Relaxed surfaces of NiCuVO4 (Imma)

Miller indices refer to the conventional cell with roughly a = 5.8 Å, b = 5.9 Å, c = 8.2 Å. A slab's termination, or an adsorbate's site, needn't be the most stable one. Unless it was free, the lattice is the bulk crystal's, which may come from another functional.

A (001) slab (8 Cu, 8 Ni, 32 O and 8 V atoms), relaxed in r2SCAN+rVV10:
56
Lattice="5.7521 0 0 0 11.9581 0 0 0 22.7628" pbc="T T F"
O 5.744 0.396 6.959
O 5.747 6.377 6.966
Cu 5.747 4.65 7.21
Cu 5.744 10.629 7.208
O 5.745 2.912 7.321
O 5.746 8.891 7.332
V 5.745 1.52 8.187
V 5.746 7.499 8.196
O 1.523 1.462 9.189
O 4.216 1.462 9.189
O 1.524 7.441 9.196
O 4.215 7.44 9.196
Ni 2.869 2.983 9.389
O 1.484 4.469 9.357
O 4.254 4.469 9.358
Ni 2.869 5.936 9.39
Ni 2.87 8.965 9.392
O 1.485 10.451 9.358
O 4.254 10.451 9.358
Ni 2.869 11.917 9.388
V 5.745 4.461 10.31
V 5.745 10.444 10.31
O 5.746 3.045 11.303
O 5.746 5.874 11.301
O 5.745 9.028 11.301
O 5.745 11.858 11.302
Cu 1.429 1.47 11.361
Cu 4.309 1.471 11.361
O 2.869 3.043 11.414
O 2.869 5.876 11.416
Cu 4.309 7.449 11.361
Cu 1.43 7.45 11.361
O 2.87 9.026 11.416
O 2.87 11.86 11.415
V 2.869 4.461 12.405
V 2.869 10.444 12.405
Ni 5.746 2.986 13.329
Ni 5.745 5.931 13.327
Ni 5.745 8.967 13.326
Ni 5.745 11.912 13.329
O 1.38 4.469 13.36
O 4.359 4.468 13.36
O 1.379 10.45 13.359
O 4.359 10.45 13.359
O 1.338 1.461 13.532
O 4.401 1.461 13.532
O 1.337 7.44 13.525
O 4.402 7.44 13.525
V 2.87 1.52 14.532
V 2.869 7.498 14.523
O 2.87 2.912 15.395
O 2.869 8.892 15.384
Cu 2.869 4.651 15.509
Cu 2.87 10.629 15.511
O 2.87 0.397 15.761
O 2.869 6.377 15.754

A (001) slab (8 Cu, 8 Ni, 32 O and 8 V atoms), relaxed in HSE06+D4 with the first 34 atoms held:
56
Lattice="5.7521 0 0 0 11.9581 0 0 0 22.7628" pbc="T T F"
O 5.744 0.396 5.709
O 5.747 6.377 5.716
Cu 5.747 4.65 5.96
Cu 5.744 10.629 5.958
O 5.745 2.912 6.071
O 5.746 8.891 6.082
V 5.745 1.52 6.937
V 5.746 7.499 6.946
O 1.523 1.462 7.939
O 4.216 1.462 7.939
O 1.524 7.441 7.946
O 4.215 7.44 7.946
Ni 2.869 2.983 8.139
O 1.484 4.469 8.107
O 4.254 4.469 8.108
Ni 2.869 5.936 8.14
Ni 2.87 8.965 8.142
O 1.485 10.451 8.108
O 4.254 10.451 8.108
Ni 2.869 11.917 8.138
V 5.745 4.461 9.06
V 5.745 10.444 9.06
Cu 1.429 1.47 10.111
Cu 4.309 1.471 10.111
O 5.746 3.045 10.053
O 5.746 5.874 10.051
Cu 4.309 7.449 10.111
Cu 1.43 7.45 10.111
O 5.745 9.028 10.051
O 5.745 11.858 10.052
O 2.869 3.043 10.164
O 2.869 5.876 10.166
O 2.87 9.026 10.166
O 2.87 11.86 10.165
V 2.869 4.461 11.123
V 2.869 10.444 11.123
Ni 5.745 2.973 12.093
O 1.411 4.468 12.074
O 4.329 4.468 12.074
Ni 5.746 5.942 12.091
Ni 5.745 8.954 12.09
O 1.41 10.449 12.073
O 4.329 10.45 12.074
Ni 5.745 11.923 12.093
O 1.343 1.46 12.374
O 4.393 1.461 12.376
O 1.345 7.44 12.369
O 4.396 7.439 12.368
V 2.868 1.529 13.341
V 2.871 7.509 13.334
O 2.866 2.912 14.176
O 2.872 8.892 14.167
Cu 2.867 4.651 14.432
Cu 2.872 10.629 14.432
O 2.871 6.405 14.55
O 2.867 0.425 14.557

A (001) slab with CO added as an adsorbate (1 C, 8 Cu, 8 Ni, 33 O and 8 V atoms), relaxed in HSE06+D4 with the first 34 atoms held:
58
Lattice="5.7521 0 0 0 11.9581 0 0 0 22.7628" pbc="T T F"
O 5.744 0.396 5.709
O 5.747 6.377 5.716
Cu 5.747 4.65 5.96
Cu 5.744 10.629 5.958
O 5.745 2.912 6.071
O 5.746 8.891 6.082
V 5.745 1.52 6.937
V 5.746 7.499 6.946
O 1.523 1.462 7.939
O 4.216 1.462 7.939
O 1.524 7.441 7.946
O 4.215 7.44 7.946
Ni 2.869 2.983 8.139
O 1.484 4.469 8.107
O 4.254 4.469 8.108
Ni 2.869 5.936 8.14
Ni 2.87 8.965 8.142
O 1.485 10.451 8.108
O 4.254 10.451 8.108
Ni 2.869 11.917 8.138
V 5.745 4.461 9.06
V 5.745 10.444 9.06
Cu 1.429 1.47 10.111
Cu 4.309 1.471 10.111
O 5.746 3.045 10.053
O 5.746 5.874 10.051
Cu 4.309 7.449 10.111
Cu 1.43 7.45 10.111
O 5.745 9.028 10.051
O 5.745 11.858 10.052
O 2.869 3.043 10.164
O 2.869 5.876 10.166
O 2.87 9.026 10.166
O 2.87 11.86 10.165
V 2.869 4.456 11.116
V 2.869 10.445 11.119
Ni 5.745 2.972 12.08
O 1.419 4.43 12.072
O 4.319 4.43 12.072
Ni 5.745 8.988 12.073
O 1.412 10.448 12.076
O 4.327 10.448 12.076
Ni 5.745 11.934 12.092
Ni 5.745 5.925 12.226
O 1.346 1.481 12.384
O 4.392 1.481 12.384
O 1.356 7.512 12.351
O 4.383 7.512 12.35
V 2.869 1.422 13.347
V 2.87 7.442 13.303
O 2.869 6.037 14.121
O 2.869 0.055 14.21
C 5.746 5.876 14.314
Cu 2.869 4.292 14.351
Cu 2.87 10.27 14.43
O 2.869 2.545 14.548
O 2.871 8.517 14.549
O 5.746 5.995 15.425
